Relaxed structures from a DFT study of an adlayer of IrCp on Al/Ir-terminated IrAl(110)

They can include metastable forms and reference structures, such as a clean host or a free molecule. Learned potentials proposed many of the starting structures, and made any amorphous part.

A slab (Al56C35H35Ir63), relaxed in rev-vdW-DF2 with the first 56 atoms held:
189
Lattice="14.7277 0 0 -4.9092 12.1497 0 0 0 25" pbc="T T F"
Al 3.682 0 6
Al 11.046 0 6
Ir 1.227 0.868 6
Ir 8.591 0.868 6
Al 6.137 1.736 6
Al 13.5 1.736 6
Ir 3.682 2.603 6
Ir 11.046 2.603 6
Al 1.227 3.471 6
Al 8.591 3.471 6
Ir -1.227 4.339 6
Ir 6.137 4.339 6
Al 3.682 5.207 6
Al 11.046 5.207 6
Ir 1.227 6.075 6
Ir 8.591 6.075 6
Al -1.227 6.943 6
Al 6.137 6.943 6
Ir 3.682 7.811 6
Ir 11.046 7.811 6
Al 1.227 8.678 6
Al 8.591 8.678 6
Ir -1.227 9.546 6
Ir 6.137 9.546 6
Al -3.682 10.414 6
Al 3.682 10.414 6
Ir 1.227 11.282 6
Ir 8.591 11.282 6
Al 0 0 8.126
Al 7.364 0 8.126
Ir 4.909 0.868 8.126
Ir 12.273 0.868 8.126
Al 2.455 1.736 8.126
Al 9.819 1.736 8.126
Ir 0 2.603 8.126
Ir 7.364 2.603 8.126
Al 4.909 3.471 8.126
Al 12.273 3.471 8.126
Ir 2.455 4.339 8.126
Ir 9.819 4.339 8.126
Al 0 5.207 8.126
Al 7.364 5.207 8.126
Ir -2.455 6.075 8.126
Ir 4.909 6.075 8.126
Al 2.455 6.943 8.126
Al 9.819 6.943 8.126
Ir 0 7.811 8.126
Ir 7.364 7.811 8.126
Al -2.455 8.678 8.126
Al 4.909 8.678 8.126
Ir 2.455 9.546 8.126
Ir 9.819 9.546 8.126
Al 0 10.414 8.126
Al 7.364 10.414 8.126
Ir -2.455 11.282 8.126
Ir 4.909 11.282 8.126
Al 3.695 0.001 10.206
Ir 1.256 0.843 10.205
Ir 8.603 0.855 10.225
Al 13.512 1.732 10.224
Ir 3.706 2.587 10.213
Ir 11.044 2.601 10.214
Al 8.594 3.461 10.219
Ir 6.145 4.321 10.206
Ir -1.231 4.361 10.194
Ir 1.235 6.075 10.2
Ir 8.591 6.071 10.234
Al 6.14 6.958 10.248
Ir 3.658 7.835 10.223
Ir 11.043 7.798 10.224
Ir -1.221 9.535 10.222
Ir 6.116 9.563 10.206
Al -3.67 10.399 10.237
Ir 1.211 11.29 10.209
Ir 8.607 11.261 10.228
Al 6.147 1.72 10.299
Al 1.247 3.47 10.264
Al 3.672 5.191 10.265
Al 11.035 5.189 10.26
Al -1.223 6.946 10.284
Al 1.206 8.672 10.29
Al 8.569 8.678 10.277
Al 3.675 10.432 10.262
Al 6.149 12.144 10.277
Ir -0.013 2.555 12.229
Ir 4.945 6.051 12.23
Ir 4.885 0.808 12.336
Ir 12.289 0.836 12.305
Ir 7.413 2.6 12.309
Ir 2.463 4.316 12.299
Ir 9.834 4.302 12.346
Ir 12.165 5.985 12.337
Ir -0.005 7.739 12.33
Ir 7.353 7.814 12.301
Ir 2.448 9.613 12.273
Ir 9.944 9.564 12.326
Ir -2.44 11.245 12.28
Ir 4.984 11.281 12.342
Al 2.472 1.751 12.409
Al -0.169 5.094 12.435
Al 7.38 5.212 12.43
Al 2.544 7.009 12.448
Al 4.857 8.669 12.429
Al -0.014 0.061 12.527
Al 4.887 3.433 12.474
Al 12.285 3.399 12.482
Al 9.747 7.023 12.48
Al -2.401 8.597 12.537
Al -0.076 10.317 12.49
Al 7.577 0.103 12.579
Al 9.856 1.727 12.552
Al 7.57 10.458 12.636
Ir 1.288 5.888 14.19
Ir 6.097 9.62 14.311
Ir 1.207 11.428 14.32
Ir 10.673 5.593 14.43
Ir -3.811 10.703 14.39
Ir 5.881 1.952 14.504
Ir 11.026 0.08 14.591
H 4.889 4.78 14.701
H 2.086 8.579 14.668
H 7.264 7.174 14.823
H 10.819 3.029 14.95
H 4.586 6.909 15.075
H 0.572 1.255 15.205
H 9.484 8.069 15.219
C 1.775 9.454 15.23
C 5.245 3.942 15.301
H 7.475 4.24 15.357
H -0.988 4.367 15.367
C 6.617 7.824 15.41
H -0.425 9.096 15.422
H 8.666 1.497 15.457
C 10.833 2.099 15.518
H 1.443 3.254 15.516
H 3.69 10.561 15.533
H 3.094 0.326 15.641
C 5.211 7.61 15.628
C 0.84 0.3 15.659
H 3.36 2.787 15.736
C 6.6 3.686 15.684
C -0.082 4.871 15.698
C 9.928 7.19 15.682
C 0.437 9.703 15.685
C 2.628 10.484 15.744
C 9.676 1.298 15.814
C 1.219 4.287 15.764
H -2.635 7.779 15.754
C 4.432 2.89 15.859
H 8.638 11.475 15.924
C -2.743 11.976 15.915
H 13.003 1.802 16.007
C 0.043 6.255 16.05
C 11.329 7.037 15.972
C 11.976 1.454 16.081
H 8.162 5.873 16.138
C 9.236 6.011 16.135
H -0.763 6.978 16.086
C 9.714 11.424 16.059
C 2.149 5.301 16.179
C 7.024 8.868 16.312
H 3.208 5.171 16.379
C 1.41 6.516 16.371
C -2.869 10.646 16.425
C 6.616 2.541 16.545
C 11.505 5.726 16.506
H 8.042 9.2 16.481
C 0.464 10.868 16.497
C 1.817 11.353 16.529
C 10.097 0.192 16.624
C 10.21 5.097 16.605
C 10.462 10.321 16.561
C 5.274 2.05 16.654
H 1.81 7.455 16.738
C 4.804 8.408 16.721
H -2.055 9.98 16.693
C 11.52 0.278 16.767
H 12.441 5.28 16.826
H 10.021 4.1 16.995
H 10.074 9.402 16.988
H -0.376 11.303 17.028
H 7.08 0.058 17.093
H 7.491 2.148 17.053
H 3.801 8.458 17.138
C 5.902 9.185 17.133
H 4.558 11.579 17.067
H 4.941 1.214 17.259
H 7.226 11.744 17.343
H 5.901 9.9 17.953

A slab (Al56C35H35Ir63), relaxed in rev-vdW-DF2 with the first 56 atoms held:
189
Lattice="14.7277 0 0 -4.9092 12.1497 0 0 0 25" pbc="T T F"
Al 3.682 0 6
Al 11.046 0 6
Ir 1.227 0.868 6
Ir 8.591 0.868 6
Al 6.137 1.736 6
Al 13.5 1.736 6
Ir 3.682 2.603 6
Ir 11.046 2.603 6
Al 1.227 3.471 6
Al 8.591 3.471 6
Ir -1.227 4.339 6
Ir 6.137 4.339 6
Al 3.682 5.207 6
Al 11.046 5.207 6
Ir 1.227 6.075 6
Ir 8.591 6.075 6
Al -1.227 6.943 6
Al 6.137 6.943 6
Ir 3.682 7.811 6
Ir 11.046 7.811 6
Al 1.227 8.678 6
Al 8.591 8.678 6
Ir -1.227 9.546 6
Ir 6.137 9.546 6
Al -3.682 10.414 6
Al 3.682 10.414 6
Ir 1.227 11.282 6
Ir 8.591 11.282 6
Al 0 0 8.126
Al 7.364 0 8.126
Ir 4.909 0.868 8.126
Ir 12.273 0.868 8.126
Al 2.455 1.736 8.126
Al 9.819 1.736 8.126
Ir 0 2.603 8.126
Ir 7.364 2.603 8.126
Al 4.909 3.471 8.126
Al 12.273 3.471 8.126
Ir 2.455 4.339 8.126
Ir 9.819 4.339 8.126
Al 0 5.207 8.126
Al 7.364 5.207 8.126
Ir -2.455 6.075 8.126
Ir 4.909 6.075 8.126
Al 2.455 6.943 8.126
Al 9.819 6.943 8.126
Ir 0 7.811 8.126
Ir 7.364 7.811 8.126
Al -2.455 8.678 8.126
Al 4.909 8.678 8.126
Ir 2.455 9.546 8.126
Ir 9.819 9.546 8.126
Al 0 10.414 8.126
Al 7.364 10.414 8.126
Ir -2.455 11.282 8.126
Ir 4.909 11.282 8.126
Al 3.695 0 10.206
Ir 1.257 0.843 10.205
Ir 8.604 0.855 10.227
Al 13.515 1.732 10.22
Ir 3.707 2.587 10.213
Ir 11.043 2.6 10.212
Al 8.592 3.46 10.218
Ir 6.145 4.321 10.206
Ir -1.23 4.361 10.194
Ir 1.235 6.075 10.2
Ir 8.591 6.07 10.236
Al 6.14 6.957 10.247
Ir 3.658 7.835 10.223
Ir 11.042 7.799 10.225
Ir -1.221 9.534 10.222
Ir 6.116 9.564 10.206
Al -3.67 10.4 10.238
Ir 1.212 11.29 10.209
Ir 8.608 11.26 10.227
Al 6.146 1.719 10.298
Al 1.248 3.47 10.264
Al 3.672 5.191 10.264
Al 11.035 5.189 10.261
Al -1.224 6.946 10.286
Al 1.206 8.672 10.291
Al 8.569 8.678 10.274
Al 3.676 10.433 10.265
Al 6.148 12.142 10.275
Ir -0.012 2.552 12.228
Ir 4.946 6.05 12.23
Ir 4.885 0.805 12.336
Ir 12.293 0.835 12.295
Ir 7.41 2.599 12.308
Ir 2.465 4.316 12.298
Ir 9.83 4.295 12.346
Ir 12.163 5.983 12.339
Ir -0.006 7.738 12.332
Ir 7.355 7.816 12.297
Ir 2.45 9.611 12.274
Ir 9.94 9.564 12.325
Ir -2.442 11.245 12.28
Ir 4.988 11.283 12.349
Al 2.473 1.75 12.41
Al -0.168 5.091 12.435
Al 7.379 5.213 12.432
Al 2.544 7.007 12.446
Al 4.862 8.672 12.427
Al -0.009 0.058 12.535
Al 4.887 3.431 12.477
Al 12.287 3.4 12.461
Al 9.75 7.023 12.485
Al -2.402 8.596 12.541
Al -0.076 10.315 12.492
Al 7.58 0.103 12.582
Al 9.855 1.725 12.559
Al 7.572 10.46 12.644
Ir 1.286 5.891 14.188
Ir 6.1 9.621 14.321
Ir 1.21 11.422 14.319
Ir 10.65 5.57 14.431
Ir -3.801 10.676 14.393
Ir 5.886 1.941 14.503
Ir 11.059 0.101 14.59
H 4.871 4.754 14.722
H 2.153 8.592 14.663
H 7.397 7.233 14.845
H 11.203 3.063 14.966
H 4.726 6.861 14.959
H 0.612 1.221 15.249
C 1.823 9.461 15.223
C 5.244 3.921 15.317
H 7.472 4.241 15.337
H 9.495 8.052 15.265
H 8.865 1.825 15.412
H -0.957 4.317 15.367
C 6.7 7.846 15.412
H -0.366 9.049 15.415
C 11.089 2.137 15.526
H 1.493 3.255 15.492
C 5.29 7.591 15.539
H 3.712 10.614 15.529
H 3.133 0.275 15.625
C 0.88 0.259 15.687
C 6.608 3.677 15.677
C -0.062 4.839 15.697
C 9.934 7.162 15.711
C 0.48 9.679 15.679
C 2.652 10.509 15.74
C 9.833 1.49 15.782
H 3.376 2.75 15.787
C 1.252 4.28 15.752
H -2.624 7.729 15.761
C 4.45 2.862 15.887
C -2.701 11.926 15.911
C 11.336 6.993 15.982
H 8.68 11.437 15.993
C 12.125 1.358 16.116
H 13.186 1.588 16.081
C 0.039 6.224 16.055
H -0.78 6.93 16.1
C 9.758 11.382 16.097
C 2.164 5.31 16.17
H 8.162 5.852 16.17
C 9.237 5.982 16.155
C 7.014 8.911 16.325
H 3.226 5.198 16.364
C 1.402 6.509 16.372
C -2.823 10.59 16.408
C 6.649 2.526 16.531
C 11.508 5.673 16.495
H 8.008 9.282 16.549
C 0.482 10.838 16.501
C 1.823 11.352 16.533
C 10.091 0.329 16.589
C 10.209 5.053 16.6
C 4.787 8.383 16.599
C 10.511 10.271 16.57
C 5.312 2.025 16.662
H 1.781 7.453 16.745
H -2.007 9.917 16.651
C 11.51 0.239 16.772
H 12.443 5.214 16.797
H 7.536 2.132 17.018
H 10.015 4.053 16.979
H 3.76 8.4 16.951
H 10.125 9.35 16.995
H -0.365 11.251 17.038
H 4.449 11.803 17.014
H 7.067 0.062 17.101
C 5.827 9.203 17.067
H 4.994 1.183 17.267
H 7.116 11.633 17.356
H 5.743 9.93 17.872

A slab (Al56C35H35Ir63), relaxed in rev-vdW-DF2 with the first 56 atoms held:
189
Lattice="14.7277 0 0 -4.9092 12.1497 0 0 0 25" pbc="T T F"
Al 3.682 0 6
Al 11.046 0 6
Ir 1.227 0.868 6
Ir 8.591 0.868 6
Al 6.137 1.736 6
Al 13.5 1.736 6
Ir 3.682 2.603 6
Ir 11.046 2.603 6
Al 1.227 3.471 6
Al 8.591 3.471 6
Ir -1.227 4.339 6
Ir 6.137 4.339 6
Al 3.682 5.207 6
Al 11.046 5.207 6
Ir 1.227 6.075 6
Ir 8.591 6.075 6
Al -1.227 6.943 6
Al 6.137 6.943 6
Ir 3.682 7.811 6
Ir 11.046 7.811 6
Al 1.227 8.678 6
Al 8.591 8.678 6
Ir -1.227 9.546 6
Ir 6.137 9.546 6
Al -3.682 10.414 6
Al 3.682 10.414 6
Ir 1.227 11.282 6
Ir 8.591 11.282 6
Al 0 0 8.126
Al 7.364 0 8.126
Ir 4.909 0.868 8.126
Ir 12.273 0.868 8.126
Al 2.455 1.736 8.126
Al 9.819 1.736 8.126
Ir 0 2.603 8.126
Ir 7.364 2.603 8.126
Al 4.909 3.471 8.126
Al 12.273 3.471 8.126
Ir 2.455 4.339 8.126
Ir 9.819 4.339 8.126
Al 0 5.207 8.126
Al 7.364 5.207 8.126
Ir -2.455 6.075 8.126
Ir 4.909 6.075 8.126
Al 2.455 6.943 8.126
Al 9.819 6.943 8.126
Ir 0 7.811 8.126
Ir 7.364 7.811 8.126
Al -2.455 8.678 8.126
Al 4.909 8.678 8.126
Ir 2.455 9.546 8.126
Ir 9.819 9.546 8.126
Al 0 10.414 8.126
Al 7.364 10.414 8.126
Ir -2.455 11.282 8.126
Ir 4.909 11.282 8.126
Al 3.695 0.001 10.206
Ir 1.256 0.843 10.206
Ir 8.604 0.855 10.225
Al 13.511 1.733 10.225
Ir 3.706 2.587 10.213
Ir 11.044 2.601 10.215
Al 8.594 3.461 10.22
Ir 6.146 4.321 10.205
Ir -1.231 4.361 10.195
Ir 1.236 6.075 10.2
Ir 8.591 6.07 10.234
Al 6.141 6.958 10.247
Ir 3.658 7.835 10.222
Ir 11.043 7.798 10.224
Ir -1.22 9.535 10.222
Ir 6.117 9.563 10.205
Al -3.669 10.399 10.238
Ir 1.211 11.29 10.209
Ir 8.608 11.26 10.229
Al 6.147 1.719 10.299
Al 1.246 3.47 10.263
Al 3.672 5.191 10.264
Al 11.036 5.189 10.26
Al -1.222 6.946 10.283
Al 1.207 8.672 10.29
Al 8.571 8.678 10.277
Al 3.675 10.432 10.261
Al 6.15 12.145 10.277
Ir -0.013 2.556 12.23
Ir 4.946 6.051 12.228
Ir 4.886 0.807 12.335
Ir 12.288 0.836 12.307
Ir 7.413 2.599 12.31
Ir 2.463 4.316 12.297
Ir 9.836 4.305 12.348
Ir 12.168 5.986 12.336
Ir -0.004 7.739 12.33
Ir 7.356 7.813 12.299
Ir 2.449 9.613 12.272
Ir 9.945 9.562 12.327
Ir -2.439 11.245 12.28
Ir 4.985 11.278 12.341
Al 2.473 1.751 12.408
Al -0.166 5.094 12.436
Al 7.38 5.211 12.429
Al 2.546 7.011 12.447
Al 4.858 8.669 12.427
Al -0.013 0.061 12.526
Al 9.857 1.727 12.548
Al 4.888 3.433 12.472
Al 12.285 3.4 12.489
Al 9.75 7.02 12.485
Al -2.4 8.597 12.537
Al -0.075 10.317 12.49
Al 7.578 0.102 12.578
Al 7.572 10.46 12.638
Ir 1.294 5.888 14.19
Ir 6.105 9.61 14.31
Ir 1.208 11.429 14.32
Ir 10.692 5.591 14.434
Ir -3.813 10.705 14.39
Ir 5.874 1.955 14.504
Ir 11.02 0.07 14.592
H 4.785 4.746 14.695
H 2.069 8.577 14.673
H 7.334 7.192 14.819
H 10.705 3.01 14.94
H 4.658 6.883 15.034
H 0.586 1.264 15.197
H 9.498 8.061 15.238
C 1.765 9.455 15.235
C 5.183 3.927 15.294
H 7.399 4.31 15.312
H -0.975 4.363 15.365
C 6.669 7.826 15.403
H -0.436 9.11 15.434
H 8.613 1.397 15.46
C 10.754 2.083 15.51
H 1.46 3.257 15.516
H 3.687 10.55 15.529
H 3.104 0.319 15.634
C 5.263 7.593 15.597
C 0.849 0.309 15.654
C 6.552 3.725 15.657
C -0.071 4.869 15.696
C 9.945 7.181 15.695
C 0.431 9.712 15.693
C 2.626 10.48 15.744
C 9.63 1.239 15.815
H 3.347 2.715 15.783
C 1.232 4.288 15.764
H -2.62 7.779 15.758
C 4.417 2.854 15.878
H 8.643 11.498 15.921
C -2.736 11.977 15.91
H 12.939 1.867 15.988
C 0.05 6.255 16.049
C 11.349 7.033 15.978
C 11.925 1.483 16.071
H -0.757 6.975 16.083
C 9.718 11.439 16.057
C 2.159 5.306 16.181
H 8.187 5.854 16.159
C 9.26 5.998 16.15
C 7.045 8.874 16.314
H 3.217 5.178 16.383
C 1.416 6.518 16.372
C -2.87 10.65 16.425
C 6.625 2.59 16.529
C 11.533 5.722 16.509
H 8.054 9.227 16.493
C 0.465 10.881 16.5
C 1.822 11.358 16.527
C 10.097 0.155 16.63
C 10.241 5.088 16.613
C 10.46 10.333 16.563
C 5.303 2.054 16.666
H 1.813 7.458 16.739
C 4.827 8.381 16.688
H -2.059 9.981 16.696
C 11.517 0.294 16.766
H 12.47 5.279 16.825
H 7.521 2.231 17.024
H 10.058 4.089 17.002
H 10.068 9.417 16.992
H -0.372 11.322 17.03
H 7.092 0.066 17.084
H 3.817 8.414 17.089
C 5.907 9.17 17.121
H 4.588 11.522 17.077
H 5.011 1.214 17.286
H 7.249 11.787 17.344
H 5.887 9.88 17.945

A slab (Al56C35H35Ir63), relaxed in rev-vdW-DF2 with the first 56 atoms held:
189
Lattice="14.7277 0 0 -4.9092 12.1497 0 0 0 25" pbc="T T F"
Al 3.682 0 6
Al 11.046 0 6
Ir 1.227 0.868 6
Ir 8.591 0.868 6
Al 6.137 1.736 6
Al 13.5 1.736 6
Ir 3.682 2.603 6
Ir 11.046 2.603 6
Al 1.227 3.471 6
Al 8.591 3.471 6
Ir -1.227 4.339 6
Ir 6.137 4.339 6
Al 3.682 5.207 6
Al 11.046 5.207 6
Ir 1.227 6.075 6
Ir 8.591 6.075 6
Al -1.227 6.943 6
Al 6.137 6.943 6
Ir 3.682 7.811 6
Ir 11.046 7.811 6
Al 1.227 8.678 6
Al 8.591 8.678 6
Ir -1.227 9.546 6
Ir 6.137 9.546 6
Al -3.682 10.414 6
Al 3.682 10.414 6
Ir 1.227 11.282 6
Ir 8.591 11.282 6
Al 0 0 8.126
Al 7.364 0 8.126
Ir 4.909 0.868 8.126
Ir 12.273 0.868 8.126
Al 2.455 1.736 8.126
Al 9.819 1.736 8.126
Ir 0 2.603 8.126
Ir 7.364 2.603 8.126
Al 4.909 3.471 8.126
Al 12.273 3.471 8.126
Ir 2.455 4.339 8.126
Ir 9.819 4.339 8.126
Al 0 5.207 8.126
Al 7.364 5.207 8.126
Ir -2.455 6.075 8.126
Ir 4.909 6.075 8.126
Al 2.455 6.943 8.126
Al 9.819 6.943 8.126
Ir 0 7.811 8.126
Ir 7.364 7.811 8.126
Al -2.455 8.678 8.126
Al 4.909 8.678 8.126
Ir 2.455 9.546 8.126
Ir 9.819 9.546 8.126
Al 0 10.414 8.126
Al 7.364 10.414 8.126
Ir -2.455 11.282 8.126
Ir 4.909 11.282 8.126
Al 3.714 0.006 10.229
Ir 1.266 0.839 10.213
Ir 8.607 0.857 10.23
Al 13.505 1.735 10.226
Ir 3.692 2.607 10.23
Ir 11.04 2.598 10.212
Al 8.604 3.466 10.2
Ir 6.166 4.304 10.21
Ir -1.242 4.362 10.198
Ir 1.21 6.083 10.214
Ir 8.593 6.078 10.238
Al -1.24 6.944 10.224
Al 6.148 6.957 10.249
Ir 3.665 7.814 10.204
Ir 11.041 7.803 10.224
Ir -1.211 9.542 10.23
Ir 6.121 9.56 10.207
Al 3.674 10.411 10.243
Ir 1.231 11.275 10.218
Ir 8.604 11.273 10.227
Al 6.15 1.719 10.263
Al 1.229 3.477 10.253
Al 3.67 5.21 10.262
Al 11.037 5.194 10.25
Al 1.213 8.658 10.282
Al 8.586 8.699 10.298
Al -3.661 10.406 10.261
Al 6.137 12.129 10.284
Ir -0.028 2.584 12.222
Ir 4.95 6.054 12.228
Ir 12.256 0.824 12.304
Ir 4.997 0.862 12.334
Ir 7.415 2.57 12.312
Ir 2.453 4.321 12.289
Ir 9.84 4.299 12.319
Ir 12.21 6.014 12.305
Ir -0.033 7.723 12.337
Ir 7.367 7.842 12.305
Ir 2.41 9.495 12.305
Ir -2.389 11.268 12.325
Al 2.461 1.729 12.427
Al 7.384 5.215 12.43
Al 4.841 8.633 12.427
Ir 9.978 9.601 12.353
Ir 4.913 11.228 12.351
Al -0.031 0.08 12.483
Al 9.823 1.683 12.521
Al 12.287 3.413 12.49
Al 4.873 3.509 12.479
Al -0.083 5.13 12.481
Al 9.763 7.039 12.492
Al -2.394 8.634 12.502
Al -0.007 10.376 12.521
Al 2.507 12.1 12.505
Al 2.578 6.957 12.598
Al 7.564 10.476 12.707
Ir 6.111 2.15 14.397
Ir 10.748 5.484 14.374
Ir 1.17 6.112 14.377
Ir 6.054 9.556 14.37
Ir -3.738 11.03 14.434
Ir 0.925 8.813 14.526
Ir 10.877 0.147 14.561
H 9.576 2.81 14.763
H 6.135 6.63 14.808
H -0.046 11.627 14.753
H 1.9 3.327 14.86
H 13.873 0.801 15.11
H 3.83 3.616 15.133
H 9.997 8.102 15.241
C 10.044 2.014 15.341
H -0.667 3.835 15.344
H 3.725 7.726 15.277
C 0.27 10.764 15.339
H 12.209 2.627 15.379
C 1.543 4.17 15.443
C 5.962 7.524 15.401
H 2.499 11.049 15.498
C 14.593 0.156 15.609
C 4.661 3.142 15.635
H 6.219 4.782 15.624
C 4.68 8.099 15.648
H -1.639 9.621 15.63
C 11.434 1.938 15.706
C 0.163 4.43 15.719
C 10.265 7.14 15.681
H 1.681 1.478 15.798
H -2.226 7.318 15.843
C -0.578 9.716 15.846
C 1.611 10.487 15.776
H 8.309 0.702 15.878
C 5.955 3.755 15.86
H 8.284 6.044 15.866
H 8.505 10.423 15.869
C 1.221 0.507 15.953
C 9.366 0.916 15.983
C 9.362 6.046 15.992
C 11.6 6.737 16.018
C 6.966 8.347 16.021
C 9.433 10.959 16.041
H 3.886 1.085 16.091
C 4.695 1.805 16.134
C 2.335 5.194 16.073
H 3.414 5.278 16.114
H 8.029 8.157 16.068
C 4.886 9.3 16.377
C 6.796 2.771 16.451
C 10.145 4.969 16.484
C 11.526 5.378 16.463
C 0.096 5.606 16.503
C -3.09 11.512 16.545
C 11.6 0.824 16.591
C 6.023 1.562 16.591
C 1.574 9.313 16.6
C 6.294 9.438 16.634
C -4.076 10.456 16.585
C 1.432 6.074 16.716
C 0.214 8.855 16.658
H 4.113 9.985 16.7
C 10.316 0.216 16.774
H 7.827 2.908 16.759
H 9.783 4.004 16.823
H 12.354 4.744 16.764
H -0.8 6.069 16.895
H -2.078 11.444 16.933
H 6.38 0.622 17.003
H 10.812 9.459 16.99
H 12.525 0.517 17.07
H 2.419 8.861 17.107
H -0.159 8.015 17.229
H 6.777 10.206 17.229
H 1.731 6.909 17.337
H 5.188 11.54 17.439

A slab (Al56C40H40Ir64), relaxed in rev-vdW-DF2 with the first 56 atoms held:
200
Lattice="14.7277 0 0 -4.9092 12.1497 0 0 0 25" pbc="T T F"
Al 3.682 0 6
Al 11.046 0 6
Ir 1.227 0.868 6
Ir 8.591 0.868 6
Al 6.137 1.736 6
Al 13.5 1.736 6
Ir 3.682 2.603 6
Ir 11.046 2.603 6
Al 1.227 3.471 6
Al 8.591 3.471 6
Ir -1.227 4.339 6
Ir 6.137 4.339 6
Al 3.682 5.207 6
Al 11.046 5.207 6
Ir 1.227 6.075 6
Ir 8.591 6.075 6
Al -1.227 6.943 6
Al 6.137 6.943 6
Ir 3.682 7.811 6
Ir 11.046 7.811 6
Al 1.227 8.678 6
Al 8.591 8.678 6
Ir -1.227 9.546 6
Ir 6.137 9.546 6
Al -3.682 10.414 6
Al 3.682 10.414 6
Ir 1.227 11.282 6
Ir 8.591 11.282 6
Al 0 0 8.126
Al 7.364 0 8.126
Ir 4.909 0.868 8.126
Ir 12.273 0.868 8.126
Al 2.455 1.736 8.126
Al 9.819 1.736 8.126
Ir 0 2.603 8.126
Ir 7.364 2.603 8.126
Al 4.909 3.471 8.126
Al 12.273 3.471 8.126
Ir 2.455 4.339 8.126
Ir 9.819 4.339 8.126
Al 0 5.207 8.126
Al 7.364 5.207 8.126
Ir -2.455 6.075 8.126
Ir 4.909 6.075 8.126
Al 2.455 6.943 8.126
Al 9.819 6.943 8.126
Ir 0 7.811 8.126
Ir 7.364 7.811 8.126
Al -2.455 8.678 8.126
Al 4.909 8.678 8.126
Ir 2.455 9.546 8.126
Ir 9.819 9.546 8.126
Al 0 10.414 8.126
Al 7.364 10.414 8.126
Ir -2.455 11.282 8.126
Ir 4.909 11.282 8.126
Al 11.046 0.007 10.235
Ir 1.226 0.866 10.223
Ir 8.58 0.883 10.227
Al 13.458 1.707 10.201
Ir 3.674 2.613 10.216
Ir 11.026 2.636 10.205
Ir -1.213 4.321 10.191
Ir 6.123 4.327 10.241
Al 11.07 5.214 10.219
Ir 1.244 6.068 10.218
Ir 8.588 6.065 10.207
Ir 3.66 7.828 10.216
Ir 11.042 7.819 10.204
Al 8.583 8.665 10.238
Ir -1.214 9.539 10.202
Ir 6.142 9.546 10.227
Al -3.659 10.427 10.244
Ir 1.231 11.305 10.219
Ir 8.614 11.26 10.205
Al 3.691 0.002 10.289
Al 6.132 1.745 10.279
Al 1.246 3.479 10.281
Al 8.567 3.467 10.25
Al 3.679 5.204 10.316
Al -1.218 6.934 10.272
Al 6.111 6.927 10.272
Al 1.228 8.688 10.283
Al 3.691 10.43 10.265
Ir 12.241 0.851 12.236
Ir -0.135 2.603 12.206
Ir 4.951 0.927 12.322
Ir 9.784 4.325 12.259
Ir 12.228 6.027 12.264
Ir 4.907 6.084 12.331
Ir -0.026 7.848 12.312
Ir 7.452 7.814 12.304
Ir 9.754 9.546 12.294
Ir 2.524 9.631 12.327
Ir -2.449 11.191 12.286
Ir 4.905 11.28 12.326
Al 2.478 1.605 12.37
Ir 7.437 2.653 12.38
Ir 2.439 4.28 12.397
Al 0.026 5.296 12.382
Al 2.392 6.931 12.421
Al 0.167 10.569 12.441
Al 0.029 0.02 12.473
Al 9.846 1.706 12.533
Al 9.81 6.883 12.545
Al -2.708 8.532 12.465
Al 5.067 8.697 12.495
Al 7.381 0.057 12.6
Al 12.21 3.445 12.564
Al 4.956 3.531 12.566
Al 7.323 5.26 12.58
Al 7.328 10.482 12.567
Ir -1.168 9.367 14.079
Ir 3.518 8.083 14.252
Ir 1.001 1.993 14.369
Ir -0.626 4.053 14.365
Ir 8.596 8.917 14.424
Ir 3.514 2.557 14.503
Ir 8.704 3.627 14.452
Ir 3.602 10.584 14.588
H 0.333 6.551 14.894
H 12.688 1.248 14.99
H 8.213 1.263 15.11
H 2.646 5.827 15.104
H -0.023 11.689 15.126
H 6.091 1.503 15.238
H 5.895 4.155 15.226
H 9.921 11.785 15.152
H 11.357 4.221 15.345
H -2.328 6.326 15.266
C -0.174 5.76 15.45
H 9.491 6.176 15.444
H 5.258 6.318 15.368
H 5.924 8.98 15.381
H -2.67 11.506 15.358
C -0.541 10.83 15.536
H 10.649 0.157 15.571
C 0.045 0.618 15.648
C -1.971 10.729 15.646
C 8.408 0.34 15.652
C 5.285 2.056 15.704
C 5.17 3.487 15.678
C -1.59 5.66 15.714
C 13.408 1.184 15.809
C 10.364 4.145 15.773
C 9.374 5.167 15.828
C 3.054 6.596 15.766
C 6.931 9.001 15.787
H 7.489 11.195 15.813
C 4.478 6.811 15.949
H 1.094 9.314 15.938
C 0.039 9.575 15.947
C 4.786 11.915 15.912
C 7.766 10.161 15.991
H 7.346 6.84 16.059
C 7.693 7.857 16.144
C -2.275 9.404 16.071
H -3.268 8.982 16.175
C 2.513 11.62 16.225
C 9.775 2.947 16.288
C 0.41 4.749 16.295
C -1.038 8.703 16.275
H 1.449 11.794 16.255
C 4.148 1.543 16.413
H 10.287 1.997 16.372
C 3.991 3.845 16.404
H 1.471 4.541 16.35
C 8.17 4.58 16.388
C 9.029 9.73 16.51
H 3.661 4.845 16.636
H 7.234 5.083 16.608
H -0.946 7.691 16.648
C 8.997 8.306 16.557
H 3.943 0.515 16.674
C 8.432 3.218 16.704
C 4.581 10.722 16.671
C 3.345 2.655 16.81
H 9.843 10.374 16.826
H 9.811 7.668 16.895
C 3.183 10.531 16.85
C 0.628 0.696 17.001
C -1.752 4.973 17.007
C 2.404 7.042 16.972
C 13.221 1.522 17.128
H 5.346 10.062 17.06
H 7.739 2.522 17.166
H 1.334 7.03 17.162
H 1.608 0.315 17.279
C -0.55 4.427 17.349
C 4.649 7.361 17.253
H 2.408 2.592 17.358
H 2.725 9.698 17.373
H 12.329 1.978 17.557
H 12.042 4.88 17.556
H 5.598 7.619 17.719
C -0.304 1.224 17.86
C 3.386 7.475 17.867
H -0.33 3.825 18.226
H -0.165 1.387 18.93
H 3.205 7.866 18.869
